Relaxed point defects in Ti4SnSb3 (P63/mmc)

Each is one defect in a periodic cell, named by the atoms that it adds and removes. Nearby atoms may have rearranged, and its site needn't be the most stable one. Unless it was free, the lattice is the bulk crystal's, which may come from another functional.

One interstitial O atom (OSb18Sn6Ti24, net moment 0.8 μB), relaxed in r2SCAN with the lattice free:
49
Lattice="8.0819 0.0001 6.2792 -4.0407 6.9989 6.2794 -4.0411 -6.9992 6.2793" pbc="T T T"
Ti 0.014 -0.022 3.135
Sb 0.036 -2.383 4.718
Sb -2.003 1.172 4.738
Sb 1.952 1.106 4.842
Ti -2.223 -3.385 6.194
Ti -3.993 -0.1 6.273
Ti -0.047 -0.097 6.309
Ti 4.034 -0.072 6.286
Ti -1.951 3.543 6.274
Sn 0.018 -4.688 7.107
Sb 6.088 -1.179 7.849
Sn -4.023 2.311 7.785
Sb 0.022 2.298 7.849
Sn 4.059 2.311 7.78
Sb -3.999 -4.664 7.909
Sb -2.034 -1.239 7.931
Sb 2.048 -1.222 7.908
Sb -1.944 5.808 7.931
O 0.018 -4.689 9.339
Ti 0.024 -6.687 9.352
Ti -1.716 -3.695 9.352
Ti 1.746 -3.683 9.351
Ti -4.057 0 9.412
Ti 0.019 -0.02 9.414
Ti 4.088 0.046 9.407
Ti -2.006 3.436 9.412
Ti 2.083 3.418 9.407
Ti -6.007 3.495 9.412
Ti 6.006 3.468 9.407
Sn -3.953 -2.477 10.809
Sn 3.917 -2.356 10.808
Sn 0.088 4.766 10.809
Sb -2.036 1.142 10.997
Sb 2.062 1.13 11.016
Sb -6.029 1.174 10.997
Sb 4.035 4.63 11.017
Sb 2.114 -5.91 11.121
Sb 0.028 -2.262 11.121
Ti -4.033 -0.281 12.473
Ti -1.773 3.598 12.473
Ti -2.033 -3.476 12.565
Ti 2.093 -3.519 12.565
Ti -7.967 -0.041 12.588
Ti -0.015 0.07 12.588
Ti 1.956 3.489 12.552
Sb 2.025 -1.186 14.128
Sb -2.037 -1.18 14.188
Sb -0.01 2.363 14.21
Ti 0.019 -0.025 15.693
